Relaxed structures from a DFT study of COH adsorbed on Si-terminated C54-TiSi2(111)

They can include metastable forms and reference structures, such as a clean host or a free molecule. Learned potentials proposed many of the starting structures, and made any amorphous part.

A slab (CHOSi48Ti24), relaxed in rev-vdW-DF2 with the first 30 atoms held:
75
Lattice="11.8869 0 0 -3.2621 11.4608 0 0 0 22.5" pbc="T T F"
Si 0.07 2.651 6
Si 6.014 2.651 6
Si 2.945 6.471 6
Si 8.889 6.471 6
Si -0.123 10.292 6
Si 5.82 10.292 6
Si 3.042 1.896 6.934
Si 8.986 1.896 6.934
Si -0.026 5.716 6.934
Si 5.917 5.716 6.934
Si 2.849 9.536 6.934
Si 8.792 9.536 6.934
Ti 5.072 0.384 7.256
Ti 11.016 0.384 7.256
Ti 2.004 4.204 7.256
Ti 7.947 4.204 7.256
Ti -1.065 8.024 7.256
Ti 4.879 8.024 7.256
Ti -0.968 3.448 8.19
Ti 4.975 3.448 8.19
Ti 1.907 7.269 8.19
Ti 7.85 7.269 8.19
Ti -1.162 11.089 8.19
Ti 4.782 11.089 8.19
Si 1.062 1.936 8.512
Si 7.005 1.936 8.512
Si 3.937 5.757 8.512
Si 9.88 5.757 8.512
Si 0.868 9.577 8.512
Si 6.812 9.577 8.512
Si 3.803 8.854 9.449
Si 3.999 1.212 9.457
Si 9.96 1.213 9.463
Si 0.928 5.025 9.457
Si 6.87 5.039 9.456
Si -2.132 8.846 9.452
Si 2.917 3.452 9.726
Si 8.881 3.458 9.746
Si -0.154 7.263 9.727
Si 5.789 7.282 9.725
Si 8.672 11.081 9.732
Si 2.737 11.108 9.757
Si -0.05 2.694 10.541
Si 2.811 6.532 10.528
Si 8.773 6.508 10.539
Si -0.264 10.325 10.539
Si 5.893 2.745 10.566
Si 5.714 10.358 10.558
Ti 1.993 1.181 11.142
Ti -1.071 4.998 11.14
Ti 4.835 5.038 11.085
Ti 1.784 8.822 11.108
Ti 7.75 8.808 11.097
Ti 7.939 1.178 11.22
Ti 4.924 0.439 11.949
Ti 10.88 0.452 11.895
Ti 1.891 4.265 11.894
Ti 7.799 4.259 11.89
Ti -1.211 8.077 11.891
Ti 4.765 8.102 11.908
Si 3.883 2.759 12.237
Si 6.681 6.539 12.241
Si 3.655 10.355 12.2
Si 9.76 2.754 12.308
Si 0.758 6.568 12.254
Si -2.343 10.37 12.27
Si 0.215 2.618 12.895
Si 3.099 6.438 12.884
Si 9.016 6.422 12.9
Si 6.1 10.137 12.914
Si -0.003 10.23 12.903
Si 6.245 2.507 12.96
C 6.77 0.589 13.086
O 7.137 0.617 14.459
H 8.12 0.6 14.508

A slab (CHOSi48Ti24), relaxed in rev-vdW-DF2 with the first 30 atoms held:
75
Lattice="11.8869 0 0 -3.2621 11.4608 0 0 0 22.5" pbc="T T F"
Si 0.07 2.651 6
Si 6.014 2.651 6
Si 2.945 6.471 6
Si 8.889 6.471 6
Si -0.123 10.292 6
Si 5.82 10.292 6
Si 3.042 1.896 6.934
Si 8.986 1.896 6.934
Si -0.026 5.716 6.934
Si 5.917 5.716 6.934
Si 2.849 9.536 6.934
Si 8.792 9.536 6.934
Ti 5.072 0.384 7.256
Ti 11.016 0.384 7.256
Ti 2.004 4.204 7.256
Ti 7.947 4.204 7.256
Ti -1.065 8.024 7.256
Ti 4.879 8.024 7.256
Ti -0.968 3.448 8.19
Ti 4.975 3.448 8.19
Ti 1.907 7.269 8.19
Ti 7.85 7.269 8.19
Ti -1.162 11.089 8.19
Ti 4.782 11.089 8.19
Si 1.062 1.936 8.512
Si 7.005 1.936 8.512
Si 3.937 5.757 8.512
Si 9.88 5.757 8.512
Si 0.868 9.577 8.512
Si 6.812 9.577 8.512
Si 0.92 5.035 9.441
Si 6.884 5.026 9.45
Si 3.996 1.212 9.455
Si 9.941 1.203 9.455
Si 3.802 8.844 9.462
Si -2.145 8.857 9.451
Si 8.865 3.445 9.722
Si 2.92 3.461 9.732
Si -0.16 7.28 9.704
Si 5.788 7.257 9.72
Si 2.726 11.089 9.73
Si 8.673 11.094 9.731
Si -0.061 2.696 10.538
Si 5.907 2.692 10.538
Si 8.762 6.527 10.537
Si -0.249 10.346 10.537
Si 5.701 10.341 10.534
Si 2.803 6.514 10.664
Ti 1.996 1.184 11.133
Ti 7.942 1.175 11.126
Ti -1.102 4.994 11.073
Ti 4.898 4.994 11.103
Ti 1.787 8.834 11.105
Ti 7.74 8.82 11.12
Ti 4.937 0.44 11.901
Ti 10.866 0.433 11.896
Ti 7.821 4.26 11.889
Ti -1.198 8.078 11.88
Ti 4.772 8.079 11.889
Ti 1.863 4.278 11.954
Si 3.835 2.744 12.232
Si 9.774 2.745 12.259
Si 0.752 6.575 12.263
Si 6.712 6.551 12.257
Si -2.32 10.381 12.252
Si 3.616 10.367 12.258
Si 0.223 2.551 12.89
Si 6.153 2.61 12.901
Si 9.062 6.393 12.889
Si 0.019 10.237 12.894
Si 5.955 10.235 12.894
Si 3.324 6.47 13.078
C 1.81 5.535 13.623
O 1.396 5.493 14.937
H 0.8 4.723 15.031

A slab (CHOSi48Ti24), relaxed in rev-vdW-DF2 with the first 30 atoms held:
75
Lattice="11.8869 0 0 -3.2621 11.4608 0 0 0 22.5" pbc="T T F"
Si 0.07 2.651 6
Si 6.014 2.651 6
Si 2.945 6.471 6
Si 8.889 6.471 6
Si -0.123 10.292 6
Si 5.82 10.292 6
Si 3.042 1.896 6.934
Si 8.986 1.896 6.934
Si -0.026 5.716 6.934
Si 5.917 5.716 6.934
Si 2.849 9.536 6.934
Si 8.792 9.536 6.934
Ti 5.072 0.384 7.256
Ti 11.016 0.384 7.256
Ti 2.004 4.204 7.256
Ti 7.947 4.204 7.256
Ti -1.065 8.024 7.256
Ti 4.879 8.024 7.256
Ti -0.968 3.448 8.19
Ti 4.975 3.448 8.19
Ti 1.907 7.269 8.19
Ti 7.85 7.269 8.19
Ti -1.162 11.089 8.19
Ti 4.782 11.089 8.19
Si 1.062 1.936 8.512
Si 7.005 1.936 8.512
Si 3.937 5.757 8.512
Si 9.88 5.757 8.512
Si 0.868 9.577 8.512
Si 6.812 9.577 8.512
Si 0.93 5.035 9.448
Si 3.996 1.218 9.456
Si 9.941 1.205 9.457
Si 6.878 5.025 9.453
Si -2.138 8.854 9.457
Si 3.82 8.854 9.466
Si 8.857 3.443 9.725
Si 2.915 3.461 9.726
Si -0.14 7.289 9.75
Si 5.798 7.262 9.729
Si 8.667 11.093 9.724
Si 2.746 11.098 9.75
Si -0.061 2.713 10.53
Si 5.895 2.687 10.538
Si 8.746 6.506 10.546
Si 5.699 10.337 10.539
Si 2.846 6.536 10.551
Si -0.238 10.381 10.58
Ti 1.961 1.217 11.08
Ti 7.94 1.179 11.141
Ti -1.094 5.003 11.101
Ti 4.876 4.988 11.103
Ti 7.74 8.825 11.137
Ti 1.806 8.81 11.246
Ti 4.925 0.441 11.89
Ti 10.909 0.445 11.895
Ti 1.89 4.286 11.908
Ti 7.805 4.255 11.892
Ti -1.224 8.072 11.938
Ti 4.754 8.092 11.896
Si 3.803 2.72 12.246
Si 0.767 6.536 12.177
Si -2.242 10.399 12.23
Si 9.777 2.747 12.251
Si 6.682 6.549 12.263
Si 3.623 10.392 12.316
Si 0.233 2.614 12.886
Si 6.141 2.605 12.898
Si 3.186 6.363 12.911
Si 9.023 6.395 12.912
Si 5.966 10.26 12.891
Si 0.137 10.121 12.964
C 0.629 8.217 13.102
O 1.03 8.173 14.476
H 0.289 7.808 14.999

A slab (CHOSi48Ti24), relaxed in rev-vdW-DF2 with the first 30 atoms held:
75
Lattice="11.8869 0 0 -3.2621 11.4608 0 0 0 22.5" pbc="T T F"
Si 0.07 2.651 6
Si 6.014 2.651 6
Si 2.945 6.471 6
Si 8.889 6.471 6
Si -0.123 10.292 6
Si 5.82 10.292 6
Si 3.042 1.896 6.934
Si 8.986 1.896 6.934
Si -0.026 5.716 6.934
Si 5.917 5.716 6.934
Si 2.849 9.536 6.934
Si 8.792 9.536 6.934
Ti 5.072 0.384 7.256
Ti 11.016 0.384 7.256
Ti 2.004 4.204 7.256
Ti 7.947 4.204 7.256
Ti -1.065 8.024 7.256
Ti 4.879 8.024 7.256
Ti -0.968 3.448 8.19
Ti 4.975 3.448 8.19
Ti 1.907 7.269 8.19
Ti 7.85 7.269 8.19
Ti -1.162 11.089 8.19
Ti 4.782 11.089 8.19
Si 1.062 1.936 8.512
Si 7.005 1.936 8.512
Si 3.937 5.757 8.512
Si 9.88 5.757 8.512
Si 0.868 9.577 8.512
Si 6.812 9.577 8.512
Si 6.882 5.023 9.445
Si -2.148 8.857 9.448
Si 3.995 1.208 9.464
Si 9.941 1.212 9.458
Si 0.922 5.039 9.468
Si 3.795 8.839 9.459
Si 2.914 3.448 9.749
Si 8.863 3.454 9.724
Si -0.165 7.28 9.712
Si 5.787 7.253 9.704
Si 2.73 11.086 9.737
Si 8.669 11.09 9.722
Si -0.048 2.715 10.499
Si 5.907 2.69 10.538
Si 8.769 6.53 10.537
Si -0.247 10.336 10.539
Si 5.698 10.34 10.531
Si 2.809 6.511 10.623
Ti 1.991 1.179 11.133
Ti 7.929 1.166 11.131
Ti -1.1 4.994 11.104
Ti 4.898 4.98 11.092
Ti 1.788 8.813 11.13
Ti 7.737 8.821 11.11
Ti 4.942 0.433 11.902
Ti 10.858 0.422 11.888
Ti 7.808 4.266 11.886
Ti -1.233 8.092 11.868
Ti 4.797 8.108 11.866
Ti 1.883 4.287 12.009
Si 3.84 2.743 12.236
Si 9.737 2.736 12.237
Si 6.715 6.554 12.228
Si -2.326 10.383 12.25
Si 3.602 10.354 12.272
Si 0.659 6.584 12.366
Si 0.182 2.51 12.821
Si 6.165 2.588 12.902
Si 9.047 6.397 12.894
Si 0.015 10.23 12.897
Si 5.947 10.247 12.892
Si 3.483 6.434 13.02
C 1.838 5.853 13.582
O 1.722 4.689 14.346
H 0.77 4.509 14.524

A slab (CHOSi48Ti24), relaxed in rev-vdW-DF2 with the first 30 atoms held:
75
Lattice="11.8869 0 0 -3.2621 11.4608 0 0 0 22.5" pbc="T T F"
Si 0.07 2.651 6
Si 6.014 2.651 6
Si 2.945 6.471 6
Si 8.889 6.471 6
Si -0.123 10.292 6
Si 5.82 10.292 6
Si 3.042 1.896 6.934
Si 8.986 1.896 6.934
Si -0.026 5.716 6.934
Si 5.917 5.716 6.934
Si 2.849 9.536 6.934
Si 8.792 9.536 6.934
Ti 5.072 0.384 7.256
Ti 11.016 0.384 7.256
Ti 2.004 4.204 7.256
Ti 7.947 4.204 7.256
Ti -1.065 8.024 7.256
Ti 4.879 8.024 7.256
Ti -0.968 3.448 8.19
Ti 4.975 3.448 8.19
Ti 1.907 7.269 8.19
Ti 7.85 7.269 8.19
Ti -1.162 11.089 8.19
Ti 4.782 11.089 8.19
Si 1.062 1.936 8.512
Si 7.005 1.936 8.512
Si 3.937 5.757 8.512
Si 9.88 5.757 8.512
Si 0.868 9.577 8.512
Si 6.812 9.577 8.512
Si -2.139 8.855 9.449
Si 4.013 1.214 9.466
Si 9.943 1.213 9.457
Si 0.928 5.038 9.456
Si 6.872 5.026 9.457
Si 3.809 8.845 9.453
Si 8.86 3.453 9.724
Si -0.153 7.281 9.726
Si 5.789 7.264 9.726
Si 2.729 11.082 9.729
Si 2.94 3.458 9.75
Si 8.679 11.109 9.75
Si 5.892 2.697 10.539
Si 2.827 6.508 10.538
Si 8.758 6.533 10.53
Si 5.677 10.326 10.546
Si -0.044 2.74 10.579
Si -0.224 10.356 10.55
Ti 7.933 1.185 11.136
Ti -1.107 5.037 11.081
Ti 4.872 4.999 11.141
Ti 1.807 8.808 11.102
Ti 7.725 8.824 11.101
Ti 1.999 1.17 11.247
Ti 10.856 0.432 11.937
Ti 4.948 0.452 11.896
Ti 1.857 4.262 11.889
Ti 7.841 4.266 11.894
Ti -1.179 8.107 11.908
Ti 4.736 8.075 11.892
Si 9.836 2.759 12.229
Si 0.734 6.541 12.246
Si -2.303 10.357 12.181
Si 3.818 2.752 12.314
Si 6.708 6.568 12.251
Si 3.614 10.37 12.262
Si 6.161 2.619 12.891
Si 3.072 6.426 12.898
Si 9.052 6.435 12.886
Si 0.116 10.186 12.91
Si 5.955 10.215 12.912
Si 0.328 2.484 12.963
C 0.82 0.581 13.102
O 1.219 0.537 14.476
H 0.472 0.185 15
